Relaxed surfaces of TaSSe (R3m)

Miller indices refer to the conventional cell with roughly a = 3.4 Å, c = 18.9 Å. A slab's termination, or an adsorbate's site, needn't be the most stable one. Unless it was free, the lattice is the bulk crystal's, which may come from another functional.

A (0001) slab (2 S, 2 Se and 2 Ta atoms, net moment 1.3 μB), relaxed in r2SCAN+rVV10 with the first 2 atoms held:
6
Lattice="3.3904 0 0 -1.6952 2.9362 0 0 0 24.4106" pbc="T T F"
Se 0 0 10.665
S 0 1.957 13.745
S 0 0 7.451
Ta 0 1.957 8.955
Ta 1.695 0.979 15.246
Se 0 1.957 16.958
